Relaxed point defects in Hf7SiO16 (P1)

Each is one defect in a periodic cell, named by the atoms that it adds and removes. Nearby atoms may have rearranged, and its site needn't be the most stable one. Unless it was free, the lattice is the bulk crystal's, which may come from another functional.

One interstitial F atom (FHf28O64Si4, charge +3), loosely relaxed in r2SCAN:
97
Lattice="-6.8453 7.3323 0.0054 -0.9916 -0.922 -10.0242 -7.7716 -7.3639 0.0145" pbc="T T T"
Hf -15.589 -0.94 -9.944
O -10.214 -0.735 -9.252
O -8.393 1.262 -9.172
O -6.682 -4.341 -9.1
O -12.282 -2.104 -9.135
O -4.965 -1.976 -9.132
O -2.85 -0.59 -9.086
O -6.259 3.006 -9.107
O -8.806 -6.059 -9.046
O -12.199 0.673 -8.812
O -4.923 0.747 -8.774
O -8.775 -2.802 -8.679
O -8.334 4.595 -8.646
O -10.91 -4.469 -8.542
O -10.496 2.872 -8.501
O -14.434 -0.833 -8.289
O -7.193 -0.816 -8.31
Hf -10.093 0.852 -7.951
Hf -3.363 -2.277 -7.869
Hf -7.133 -6.176 -7.772
Hf -10.663 -2.434 -7.813
Hf -6.732 1.175 -7.829
Hf -6.777 -2.709 -7.714
Hf -2.79 1.03 -7.696
Hf -6.232 4.646 -7.699
O -7.337 -4.447 -6.694
O -10.707 -0.71 -6.678
O -6.915 2.897 -6.734
O -12.349 -3.009 -6.556
O -5.053 -2.762 -6.611
O -3.365 -0.672 -6.61
O -8.584 0.856 -6.613
O -11.501 1.881 -6.585
O -8.931 -6.488 -6.516
O -6.079 0.288 -6.096
O -10.091 -3.437 -6.048
O -7.735 -2.072 -6.005
O -13.279 0.234 -6.047
O -7.198 5.294 -5.985
O -3.807 1.861 -5.9
O -9.673 4.022 -5.812
O -10.857 2.287 -5.522
Si -11.606 -3.896 -5.197
Si -4.487 -3.277 -5.15
Hf -8.375 -3.891 -5.071
Hf -7.833 -0.304 -5.138
Hf -7.753 3.482 -5.054
Hf -8.235 -7.644 -5.024
Hf -4.421 0.049 -5.015
Hf -11.71 -0.337 -4.934
O -5.849 -3.763 -4.303
O -5.497 3.298 -4.265
O -11.629 -2.192 -4.185
O -4.214 -1.952 -4.171
O -8.093 -5.643 -3.977
O -9.616 -0.418 -4.034
O -2.207 -0.252 -3.954
O -7.832 1.691 -4.024
O -10.388 -4.235 -3.811
O -6.311 -0.469 -3.68
O -13.527 -0.55 -3.616
O -8.185 -2.6 -3.488
O -11.564 1.138 -3.538
O -7.715 4.834 -3.501
F -9.831 3.217 -3.373
O -4.259 1.083 -3.314
Hf -6.154 -2.36 -2.806
Hf -5.658 4.878 -2.832
Hf -10.051 -2.172 -2.683
Hf -9.565 1.21 -2.709
Hf -2.239 1.395 -2.708
Hf -6.521 -5.905 -2.562
Hf -2.692 -1.948 -2.587
Hf -6.102 1.483 -2.63
O -6.588 -4.133 -1.659
O -11.795 -2.683 -1.677
O -4.473 -2.552 -1.691
O -6.247 3.217 -1.671
O -8.298 -6.303 -1.57
O -7.865 0.952 -1.642
O -10.272 -0.465 -1.524
O -2.887 -0.364 -1.407
O -9.426 -3.283 -1.095
O -7.094 -1.678 -1.114
O -6.6 5.708 -1.111
O -10.492 1.86 -1.017
O -3.198 1.913 -0.971
O -8.989 4.222 -0.98
O -12.644 0.499 -0.796
O -5.369 0.56 -0.806
Hf -3.964 -3.719 -0.122
Hf -7.706 -3.394 -0.096
Si -11.033 0.323 -0.124
Si -3.758 0.433 -0.113
Hf -3.483 3.643 -0.053
Hf -7.227 4.036 -0.084
Hf -7.269 -0.039 0.007

One interstitial F atom (FHf28O64Si4, atomic moments summing to 0.9 μB), loosely relaxed in r2SCAN:
97
Lattice="-6.8453 7.3323 0.0054 -0.9916 -0.922 -10.0242 -7.7716 -7.3639 0.0145" pbc="T T T"
Hf -8.328 -1.005 -10.008
Hf -7.925 6.319 -10.004
O -12.324 -2.136 -9.173
O -10.265 -0.692 -9.194
O -8.885 -6.056 -9.074
O -6.749 -4.395 -9.086
O -5.061 -1.972 -9.113
O -2.954 -0.618 -9.145
O -8.448 1.272 -9.104
O -6.327 2.954 -9.132
O -12.274 0.673 -8.784
O -10.455 2.873 -8.845
O -8.835 -2.827 -8.739
O -4.961 0.738 -8.748
O -10.983 -4.482 -8.557
O -8.328 4.521 -8.596
O -14.529 -0.886 -8.322
O -7.259 -0.853 -8.3
Hf -3.411 -2.353 -7.876
Hf -7.242 -6.235 -7.787
Hf -10.7 -2.428 -7.847
Hf -10.169 0.94 -7.788
Hf -6.783 1.144 -7.81
Hf -6.754 -2.735 -7.7
Hf -2.874 0.993 -7.733
Hf -6.317 4.599 -7.69
O -7.395 -4.496 -6.706
O -5.047 -3.059 -6.672
O -10.726 -0.75 -6.692
O -6.938 2.846 -6.697
O -12.364 -3.043 -6.612
O -3.428 -0.731 -6.642
O -8.57 0.817 -6.564
O -9.008 -6.546 -6.537
O -9.671 3.843 -6.194
O -10.103 -3.456 -6.104
O -13.395 0.145 -6.083
O -6.078 0.206 -6.101
O -11.186 1.749 -6.07
O -7.726 -2.108 -6.017
O -3.807 1.807 -5.958
O -7.288 5.239 -6.004
Si -4.304 -4.043 -5.365
Si -11.615 -3.961 -5.281
Hf -8.41 -3.905 -5.073
Hf -7.8 -0.355 -5.082
Hf -8.013 3.445 -5.094
Hf -8.28 -7.712 -5.045
Hf -11.731 -0.128 -5.018
Hf -4.433 -0.052 -4.98
O -5.712 -3.914 -4.355
O -5.305 3.355 -4.333
O -11.567 -1.99 -4.18
O -8.119 -5.634 -3.979
O -4.217 -1.822 -4.001
O -9.557 -0.308 -4.018
O -7.699 1.706 -4.009
O -9.949 3.02 -4.022
O -10.367 -4.216 -3.878
O -2.206 -0.234 -3.927
O -6.308 -0.506 -3.654
O -13.616 -0.552 -3.62
O -8.123 -2.57 -3.534
O -7.719 4.8 -3.549
O -11.601 1.06 -3.396
O -4.299 1.146 -3.364
Hf -5.578 4.845 -2.972
Hf -5.968 -2.45 -2.918
Hf -9.587 1.351 -2.773
Hf -10.035 -2.091 -2.742
Hf -2.313 1.425 -2.718
Hf -6.554 -5.964 -2.558
Hf -2.669 -1.92 -2.612
Hf -6.127 1.44 -2.586
O -11.751 -2.742 -1.766
O -6.527 -4.164 -1.679
O -4.327 -2.72 -1.666
O -6.259 3.222 -1.733
O -8.371 -6.353 -1.583
O -7.909 0.901 -1.644
O -10.266 -0.522 -1.493
O -3.182 -0.295 -1.512
F -8.917 3.449 -1.511
O -9.418 -3.278 -1.144
O -6.959 -1.71 -1.13
O -10.573 1.749 -1.011
O -3.23 1.945 -0.951
O -6.189 5.606 -1.02
O -8.237 5.703 -0.916
O -12.702 0.479 -0.782
O -5.448 0.635 -0.731
Hf -7.706 -3.395 -0.165
Hf -4.112 -3.884 -0.091
Si -11.064 0.27 -0.146
Si -3.816 0.437 -0.084
Hf -3.526 3.677 -0.07
Hf -7.294 4.003 -0.115

One interstitial F atom (FHf28O64Si4, charge +2, atomic moments summing to 0.9 μB), loosely relaxed in r2SCAN:
97
Lattice="-6.8453 7.3323 0.0054 -0.9916 -0.922 -10.0242 -7.7716 -7.3639 0.0145" pbc="T T T"
Hf -8.316 -1.006 -10.001
Hf -1.037 -0.963 -9.995
Si -4.782 -0.425 -9.92
O -10.24 -0.67 -9.183
O -2.985 -0.584 -9.156
O -6.316 3.012 -9.177
O -8.872 -6.059 -9.064
O -6.738 -4.372 -9.1
O -12.306 -2.095 -9.145
O -8.419 1.27 -9.089
O -5.049 -1.941 -9.026
O -12.255 0.702 -8.798
O -10.44 2.891 -8.843
O -8.822 -2.819 -8.732
O -4.953 0.808 -8.705
O -8.374 4.582 -8.709
O -10.976 -4.468 -8.578
O -14.508 -0.867 -8.328
O -7.255 -0.843 -8.287
Hf -7.212 -6.22 -7.786
Hf -10.678 -2.416 -7.837
Hf -3.396 -2.352 -7.821
Hf -10.169 0.956 -7.767
Hf -6.783 1.14 -7.791
Hf -6.75 -2.732 -7.691
Hf -2.841 1.041 -7.69
Hf -6.248 4.63 -7.715
O -6.857 2.864 -6.753
O -7.372 -4.493 -6.71
O -10.689 -0.736 -6.68
O -5.042 -3.069 -6.647
O -12.353 -3.017 -6.59
O -3.405 -0.706 -6.633
O -8.985 -6.526 -6.523
O -8.554 0.888 -6.528
O -9.661 3.816 -6.159
O -10.093 -3.456 -6.091
O -13.381 0.128 -6.096
O -6.075 0.215 -6.098
O -7.71 -2.107 -6.003
O -11.174 1.747 -6.021
O -7.294 5.221 -6.049
O -3.79 1.832 -5.916
Si -4.348 -4.031 -5.342
Si -11.614 -3.905 -5.234
Hf -7.95 3.363 -5.178
Hf -8.268 -7.737 -5.069
Hf -8.391 -3.909 -5.086
Hf -7.797 -0.354 -5.076
Hf -11.729 -0.156 -5.016
Hf -4.433 -0.026 -4.997
O -5.764 -3.99 -4.323
O -5.318 3.292 -4.273
O -11.581 -2.067 -4.21
O -4.306 -1.909 -4.182
O -8.145 -5.661 -3.991
O -9.554 -0.353 -4.011
O -7.709 1.683 -3.996
O -2.204 -0.331 -3.9
O -9.946 3.113 -3.916
O -10.354 -4.203 -3.844
O -13.611 -0.566 -3.639
O -6.299 -0.494 -3.645
O -7.692 4.69 -3.619
O -8.13 -2.586 -3.527
O -11.576 1.029 -3.392
O -4.23 1.057 -3.29
Hf -2.75 -2.259 -2.989
Hf -6.049 -2.465 -2.92
Hf -5.611 4.849 -2.928
Hf -9.565 1.285 -2.76
Hf -2.245 1.45 -2.8
Hf -10.048 -2.101 -2.736
Hf -6.539 -5.956 -2.585
Hf -6.091 1.455 -2.596
O -6.551 -4.173 -1.667
O -11.781 -2.666 -1.716
O -4.342 -2.717 -1.737
O -6.192 3.204 -1.67
O -8.372 -6.352 -1.591
O -7.862 0.948 -1.621
O -10.219 -0.503 -1.483
O -3.123 -0.461 -1.369
F -8.848 3.614 -1.431
O -9.436 -3.315 -1.162
O -6.989 -1.709 -1.138
O -2.068 -1.311 -1.136
O -6.582 5.639 -1.147
O -10.538 1.781 -1.022
O -3.18 1.845 -0.958
O -12.687 0.455 -0.797
O -5.351 0.575 -0.711
Hf -7.721 -3.396 -0.153
Hf -4.101 -3.855 -0.105
Si -11.039 0.291 -0.137
Hf -3.5 3.632 -0.107
Hf -7.245 3.972 -0.066

One interstitial Fe atom (FeHf28O64Si4, charge +2, atomic moments summing to 3.9 μB), loosely relaxed in r2SCAN:
97
Lattice="-6.8453 7.3323 0.0054 -0.9916 -0.922 -10.0242 -7.7716 -7.3639 0.0145" pbc="T T T"
Hf -7.896 6.339 -10
O -12.304 -2.08 -9.15
O -5.023 -2.031 -9.174
O -10.279 -0.633 -9.219
O -2.931 -0.628 -9.189
O -6.287 2.976 -9.17
O -8.873 -6.079 -9.144
O -6.735 -4.346 -9.139
O -8.428 1.272 -9.12
O -12.242 0.721 -8.804
O -4.943 0.726 -8.819
O -8.364 4.566 -8.758
O -8.833 -2.778 -8.737
O -10.95 -4.475 -8.604
O -10.495 2.902 -8.65
O -14.495 -0.875 -8.342
O -7.209 -0.849 -8.349
Hf -7.235 -6.241 -7.912
Hf -10.707 -2.393 -7.872
Hf -3.387 -2.343 -7.901
Hf -6.751 1.144 -7.851
Hf -6.259 4.586 -7.758
Hf -6.719 -2.709 -7.732
Hf -10.185 1.038 -7.739
Hf -2.851 0.999 -7.748
O -6.9 2.852 -6.761
O -7.395 -4.502 -6.719
O -10.717 -0.712 -6.698
O -3.405 -0.694 -6.696
O -8.968 -6.564 -6.585
O -12.385 -3.012 -6.611
O -5.017 -2.928 -6.638
O -8.554 0.847 -6.578
O -9.55 3.987 -6.153
O -10.182 -3.45 -6.144
O -7.774 -2.107 -6.056
O -13.322 0.216 -6.102
O -6.084 0.189 -6.142
O -7.203 5.24 -6.071
O -3.849 1.805 -5.997
O -11.126 1.949 -5.982
Fe -6.244 -5.345 -5.266
Si -11.674 -3.976 -5.292
Si -4.131 -3.676 -5.244
Hf -8.268 -7.77 -5.08
Hf -8.555 -3.831 -5.099
Hf -7.806 -0.339 -5.124
Hf -4.429 -0.07 -5.055
Hf -7.886 3.441 -5.115
Hf -11.625 -0.263 -4.961
O -5.642 -3.819 -4.327
O -4.141 -1.99 -4.281
O -5.367 3.336 -4.324
O -7.978 -5.579 -4.088
O -11.552 -2.08 -4.139
O -9.596 -0.299 -4.042
O -2.2 -0.237 -4.013
O -7.697 1.671 -4.038
O -10.384 -4.29 -3.927
O -9.843 3.158 -3.911
O -13.569 -0.551 -3.67
O -6.28 -0.527 -3.699
O -8.211 -2.544 -3.57
O -7.694 4.856 -3.625
O -11.63 1.112 -3.462
O -4.277 1.052 -3.383
Hf -6.116 -2.415 -2.879
Hf -5.628 4.871 -2.909
Hf -9.578 1.374 -2.795
Hf -2.298 1.372 -2.755
Hf -10.061 -2.066 -2.651
Hf -2.716 -2.014 -2.734
Hf -6.098 1.433 -2.623
Hf -6.53 -6.003 -2.449
O -4.484 -2.587 -1.754
O -6.642 -4.148 -1.722
O -11.797 -2.661 -1.688
O -6.221 3.206 -1.736
O -8.359 -6.38 -1.637
O -7.905 1.002 -1.649
O -10.247 -0.439 -1.495
O -2.935 -0.431 -1.485
O -9.448 -3.326 -1.168
O -7.121 -1.668 -1.178
O -8.994 4.052 -1.208
O -6.641 5.666 -1.185
O -10.553 1.87 -1.05
O -3.244 1.866 -1.03
O -12.658 0.476 -0.75
O -5.4 0.527 -0.821
Hf -3.976 -3.712 -0.153
Si -3.767 0.37 -0.151
Hf -7.298 3.97 -0.165
Hf -7.737 -3.358 -0.148
Si -10.985 0.354 -0.1
Hf -3.515 3.596 -0.1
Hf -7.353 -0.026 0.006

One interstitial Fe atom (FeHf28O64Si4, charge +4, atomic moments summing to 1.9 μB), loosely relaxed in r2SCAN:
97
Lattice="-6.8453 7.3323 0.0054 -0.9916 -0.922 -10.0242 -7.7716 -7.3639 0.0145" pbc="T T T"
Hf -8.828 -0.826 -10.007
O -6.639 -3.695 -9.319
O -12.344 -2.258 -9.266
O -4.758 -1.906 -9.245
O -2.789 -0.48 -9.173
O -8.428 1.128 -9.24
O -6.339 2.919 -9.176
O -10.651 -0.525 -9.133
O -8.743 -5.916 -9.015
O -9.115 -2.657 -8.86
O -4.881 0.761 -8.852
O -7.15 -1.068 -8.794
O -10.283 2.937 -8.733
O -8.318 4.61 -8.745
O -10.98 -4.486 -8.566
O -12.292 1.374 -8.538
O -14.397 -0.863 -8.371
Hf -6.747 1.111 -7.93
Hf -10.824 -2.411 -7.788
Hf -3.275 -2.359 -7.807
Hf -6.316 4.551 -7.768
Hf -7.215 -6.294 -7.666
Hf -2.817 1.083 -7.661
Hf -10.336 1.094 -7.618
Hf -6.708 -2.645 -7.473
O -7.408 -4.409 -6.824
O -6.949 2.782 -6.777
O -10.791 -0.71 -6.652
O -3.363 -0.703 -6.677
O -8.525 0.723 -6.749
O -12.455 -3.073 -6.583
O -4.991 -3.004 -6.574
O -8.987 -6.476 -6.436
O -6.079 -0.037 -6.325
O -10.189 -3.514 -6.123
O -9.617 3.855 -6.12
O -7.299 5.236 -6.115
O -7.908 -2.09 -6.014
O -13.371 0.126 -6.018
O -11.096 1.809 -5.862
O -3.906 1.792 -5.936
Si -11.687 -3.958 -5.23
Si -4.255 -3.92 -5.19
Hf -7.837 -0.281 -5.165
Hf -8.5 -3.975 -5.145
Hf -4.434 -0.108 -5.051
Hf -7.916 3.478 -5.136
Hf -8.243 -7.793 -5.005
Hf -11.722 -0.17 -4.925
O -5.749 -4.04 -4.243
O -11.613 -2.11 -4.225
O -4.255 -2.023 -4.161
O -5.409 3.268 -4.239
O -7.712 1.679 -4.137
O -8.131 -5.655 -4.001
O -9.553 -0.353 -4.024
O -2.259 -0.288 -4.045
O -10.389 -4.243 -3.879
O -6.292 -0.49 -3.778
O -9.897 3.148 -3.848
O -8.133 -2.675 -3.558
O -13.566 -0.513 -3.59
O -7.697 4.892 -3.637
O -4.238 1.028 -3.374
O -11.525 1.016 -3.306
Hf -6.092 -2.436 -3.005
Hf -5.623 4.896 -2.865
Hf -10.026 -2.166 -2.798
Hf -9.565 1.366 -2.797
Hf -2.187 1.365 -2.797
Hf -6.074 1.553 -2.797
Hf -2.7 -1.972 -2.736
Hf -6.507 -5.786 -2.643
O -11.754 -2.605 -1.724
O -7.813 1.026 -1.733
O -6.206 3.195 -1.697
O -8.213 -6.206 -1.583
O -6.498 -4.038 -1.623
O -4.529 -2.295 -1.576
O -9.985 -0.539 -1.469
O -2.606 -0.372 -1.465
O -9.047 3.982 -1.274
O -9.387 -3.226 -1.161
O -6.663 5.636 -1.17
O -6.955 -1.478 -1.15
O -10.539 1.774 -0.966
O -3.05 1.97 -1.039
O -4.991 0.403 -0.935
O -12.594 0.405 -0.834
Fe -5.354 -1.166 -0.256
Si -11.013 0.111 -0.311
Hf -7.745 -3.326 -0.101
Si -3.311 0.536 -0.104
Hf -10.762 3.557 -0.096
Hf -3.502 3.687 -0.09
Hf -7.359 3.965 -0.137
Hf -14.547 -0.059 -0.038

One interstitial Fe atom (FeHf28O64Si4, atomic moments summing to 2.1 μB), loosely relaxed in r2SCAN:
97
Lattice="-6.8453 7.3323 0.0054 -0.9916 -0.922 -10.0242 -7.7716 -7.3639 0.0145" pbc="T T T"
Hf -8.31 -0.953 -9.992
O -8.895 -6.057 -9.156
O -4.989 -2.049 -9.174
O -2.933 -0.632 -9.23
O -6.718 -4.331 -9.136
O -12.304 -2.008 -9.131
O -10.195 -0.606 -9.133
O -8.385 1.303 -9.107
O -6.25 3.01 -9.149
O -12.237 0.734 -8.814
O -4.924 0.742 -8.827
O -8.369 4.557 -8.752
O -8.834 -2.763 -8.738
O -10.966 -4.458 -8.598
O -10.51 2.884 -8.582
O -14.531 -0.865 -8.382
O -7.171 -0.839 -8.328
Hf -7.221 -6.234 -7.884
Hf -3.377 -2.371 -7.889
Hf -10.712 -2.341 -7.85
Hf -2.857 0.999 -7.794
Hf -6.728 1.172 -7.838
Hf -6.745 -2.716 -7.713
Hf -10.167 1.001 -7.732
Hf -6.277 4.635 -7.742
O -7.595 -4.447 -6.805
O -3.434 -0.712 -6.719
O -6.905 2.876 -6.749
O -9.002 -6.575 -6.615
O -12.395 -3.013 -6.623
O -5.055 -3.001 -6.606
O -10.724 -0.69 -6.648
O -8.528 0.863 -6.568
O -13.34 0.092 -6.205
O -10.198 -3.424 -6.144
O -6.062 0.216 -6.129
O -9.597 3.944 -6.124
O -7.737 -2.082 -6.017
O -3.837 1.795 -6.011
O -7.253 5.255 -6.045
O -11.13 1.884 -5.907
Fe -6.433 -5.354 -5.432
Si -11.668 -3.988 -5.318
Si -4.189 -3.795 -5.223
Hf -8.24 -7.685 -5.109
Hf -8.574 -3.811 -5.071
Hf -7.793 -0.315 -5.099
Hf -7.901 3.462 -5.1
Hf -4.414 -0.098 -5.042
Hf -11.703 -0.069 -4.927
O -5.665 -3.962 -4.252
O -5.335 3.372 -4.34
O -4.223 -2.011 -4.241
O -8.202 -5.608 -4.068
O -11.573 -1.936 -4.07
O -9.517 -0.285 -3.992
O -2.231 -0.302 -4.044
O -7.65 1.702 -4.019
O -10.436 -4.243 -3.93
O -9.84 3.155 -3.874
O -6.275 -0.512 -3.683
O -13.626 -0.526 -3.638
O -7.681 4.783 -3.556
O -8.195 -2.542 -3.534
O -4.261 1.063 -3.403
O -11.468 1.035 -3.237
Hf -6.095 -2.427 -2.885
Hf -5.59 4.907 -2.931
Hf -2.265 1.357 -2.803
Hf -6.521 -5.897 -2.7
Hf -10.062 -2.004 -2.657
Hf -2.722 -2.046 -2.747
Hf -9.524 1.377 -2.748
Hf -6.059 1.438 -2.601
O -8.331 -6.328 -1.678
O -6.654 -4.121 -1.727
O -11.786 -2.617 -1.665
O -4.466 -2.616 -1.736
O -6.141 3.212 -1.715
O -7.838 1.022 -1.608
O -2.906 -0.439 -1.511
O -10.169 -0.44 -1.408
O -9.445 -3.286 -1.157
O -7.07 -1.652 -1.163
O -8.968 4.088 -1.156
O -6.605 5.677 -1.186
O -10.461 1.881 -0.988
O -3.197 1.868 -1.046
O -12.658 0.534 -0.814
O -5.343 0.523 -0.808
Hf -7.73 -3.353 -0.155
Si -3.7 0.364 -0.153
Hf -7.241 3.99 -0.166
Hf -3.957 -3.714 -0.11
Hf -0.013 -0.013 -0.062
Si -11.046 0.389 -0.13
Hf -3.493 3.599 -0.118

One interstitial Fe atom (FeHf28O64Si4, charge -2), loosely relaxed in r2SCAN:
97
Lattice="-6.8453 7.3323 0.0054 -0.9916 -0.922 -10.0242 -7.7716 -7.3639 0.0145" pbc="T T T"
Hf -7.86 6.384 -10.015
Hf -8.295 -0.884 -9.91
O -5 -2.064 -9.321
O -2.968 -0.631 -9.241
O -6.259 3.016 -9.15
O -8.918 -6.041 -9.053
O -12.312 -2.086 -9.123
O -10.24 -0.646 -9.112
O -8.41 1.314 -9.104
O -6.709 -4.645 -8.888
O -4.907 0.76 -8.827
O -12.249 0.583 -8.691
O -8.405 4.56 -8.747
O -8.889 -2.808 -8.591
O -10.536 2.891 -8.621
O -11.079 -4.456 -8.426
O -14.525 -0.896 -8.33
O -7.206 -0.749 -8.19
Hf -3.447 -2.391 -7.887
Hf -6.847 -2.751 -7.789
Hf -10.714 -2.376 -7.797
Hf -2.843 1.019 -7.752
Hf -6.725 1.199 -7.847
Hf -7.249 -6.252 -7.743
Hf -10.226 1.022 -7.746
Hf -6.242 4.605 -7.723
O -7.458 -4.498 -6.664
O -5.099 -3.005 -6.698
O -3.488 -0.704 -6.74
O -6.887 2.893 -6.728
O -10.648 -0.711 -6.589
O -9.016 -6.606 -6.524
O -12.378 -2.979 -6.529
O -8.576 0.99 -6.545
O -9.694 3.917 -6.155
O -10.139 -3.433 -6.057
O -13.356 0.125 -6.051
O -6.087 0.318 -6.108
O -7.311 5.236 -6.083
O -7.773 -2.071 -6.016
O -11.178 1.821 -5.975
O -3.8 1.808 -5.947
Si -4.373 -3.894 -5.308
Si -11.602 -3.981 -5.239
Hf -7.845 -0.293 -5.167
Hf -8.01 3.445 -5.153
Hf -8.245 -7.764 -5.056
Hf -8.443 -3.891 -5.068
Hf -11.69 -0.093 -4.959
Hf -4.453 -0.07 -5.038
O -5.806 -3.966 -4.344
O -4.262 -1.958 -4.28
O -5.264 3.366 -4.266
O -2.252 -0.289 -4.063
O -8.161 -5.674 -4.012
O -11.515 -1.92 -4.044
O -7.682 1.775 -3.999
O -10.395 -4.265 -3.863
O -9.492 -0.236 -3.936
O -9.914 3.14 -3.921
O -6.338 -0.462 -3.741
O -13.593 -0.526 -3.616
O -7.682 4.823 -3.638
O -8.227 -2.579 -3.55
O -4.274 1.048 -3.363
O -11.562 1.093 -3.343
Hf -6.147 -2.403 -2.941
Hf -5.551 4.901 -2.9
Hf -2.72 -2.032 -2.817
Hf -2.245 1.352 -2.806
Hf -9.566 1.417 -2.698
Hf -6.553 -5.915 -2.601
Hf -9.987 -2.001 -2.581
Hf -6.102 1.463 -2.631
O -4.393 -2.695 -1.919
O -6.68 -4.141 -1.791
O -11.756 -2.625 -1.656
O -6.169 3.236 -1.724
O -8.338 -6.355 -1.621
O -7.853 1.087 -1.589
O -2.887 -0.409 -1.542
O -10.234 -0.374 -1.417
O -7.301 -1.532 -1.323
O -8.968 4.111 -1.203
O -6.596 5.686 -1.166
O -9.395 -3.161 -0.988
O -10.569 1.912 -0.961
O -3.132 1.924 -1.037
O -12.689 0.533 -0.764
O -5.29 0.575 -0.804
Fe -5.525 -1.556 -0.589
Si -3.609 0.451 -0.172
Hf -7.291 3.997 -0.175
Hf -11.192 -3.71 -0.058
Hf -4.081 -3.614 -0.131
Hf -7.426 -3.237 -0.118
Si -11.043 0.399 -0.061

One interstitial Fe atom (FeHf28O64Si4, charge -1, atomic moments summing to 1.1 μB), loosely relaxed in r2SCAN:
97
Lattice="-6.8453 7.3323 0.0054 -0.9916 -0.922 -10.0242 -7.7716 -7.3639 0.0145" pbc="T T T"
Hf -8.308 -0.962 -10
O -8.903 -6.046 -9.156
O -4.987 -2.047 -9.189
O -2.936 -0.632 -9.248
O -6.718 -4.312 -9.144
O -12.302 -1.987 -9.112
O -10.185 -0.603 -9.134
O -8.382 1.314 -9.106
O -6.248 3.023 -9.129
O -8.84 -2.762 -8.753
O -4.934 0.742 -8.841
O -12.228 0.751 -8.805
O -8.367 4.56 -8.732
O -10.991 -4.453 -8.586
O -10.503 2.893 -8.589
O -14.543 -0.857 -8.38
O -7.176 -0.825 -8.335
Hf -3.376 -2.365 -7.893
Hf -7.219 -6.224 -7.809
Hf -10.708 -2.335 -7.847
Hf -2.868 1.001 -7.814
Hf -6.73 1.189 -7.836
Hf -6.743 -2.705 -7.716
Hf -10.167 1.002 -7.735
Hf -6.28 4.664 -7.705
O -7.564 -4.388 -6.8
O -3.456 -0.709 -6.737
O -6.905 2.887 -6.737
O -9.041 -6.577 -6.641
O -12.383 -3.017 -6.61
O -5.057 -2.989 -6.626
O -10.678 -0.694 -6.645
O -8.519 0.883 -6.569
O -13.269 -0.039 -6.245
O -10.185 -3.427 -6.14
O -6.057 0.229 -6.129
O -9.623 3.947 -6.125
O -7.736 -2.052 -6.015
O -3.836 1.792 -6.011
O -7.258 5.266 -6.008
O -11.12 1.877 -5.941
Fe -6.523 -5.572 -5.455
Si -11.658 -4 -5.313
Si -4.243 -3.827 -5.257
Hf -8.173 -7.587 -5.116
Hf -8.552 -3.799 -5.086
Hf -7.792 -0.291 -5.099
Hf -7.928 3.483 -5.108
Hf -4.41 -0.11 -5.047
Hf -11.666 -0.047 -4.91
O -5.767 -4 -4.325
O -5.315 3.366 -4.327
O -4.264 -2.035 -4.248
O -8.219 -5.58 -4.066
O -2.224 -0.326 -4.054
O -11.566 -1.92 -4.037
O -9.5 -0.273 -3.977
O -7.649 1.718 -4.016
O -10.435 -4.248 -3.933
O -9.876 3.152 -3.884
O -6.279 -0.508 -3.683
O -13.649 -0.553 -3.564
O -8.201 -2.54 -3.532
O -7.69 4.718 -3.51
O -4.261 1.053 -3.411
O -11.439 1.051 -3.208
Hf -6.098 -2.448 -2.914
Hf -5.592 4.902 -2.922
Hf -6.507 -5.906 -2.751
Hf -2.726 -2.06 -2.763
Hf -2.26 1.339 -2.816
Hf -9.516 1.391 -2.74
Hf -10.062 -1.999 -2.643
Hf -6.056 1.445 -2.606
O -4.47 -2.634 -1.752
O -8.33 -6.32 -1.687
O -6.65 -4.124 -1.744
O -6.128 3.204 -1.687
O -11.787 -2.615 -1.65
O -7.829 1.025 -1.607
O -2.912 -0.446 -1.527
O -10.162 -0.437 -1.393
O -7.063 -1.653 -1.18
O -6.598 5.676 -1.162
O -9.445 -3.284 -1.141
O -3.196 1.865 -1.057
O -8.972 4.1 -1.149
O -10.441 1.887 -0.973
O -12.647 0.541 -0.808
O -5.341 0.518 -0.819
Hf -7.708 -3.365 -0.167
Si -3.697 0.359 -0.167
Hf -7.243 4.005 -0.153
Hf -7.766 -7.355 -0.054
Hf -3.962 -3.71 -0.105
Si -11.047 0.403 -0.119
Hf -3.502 3.594 -0.115
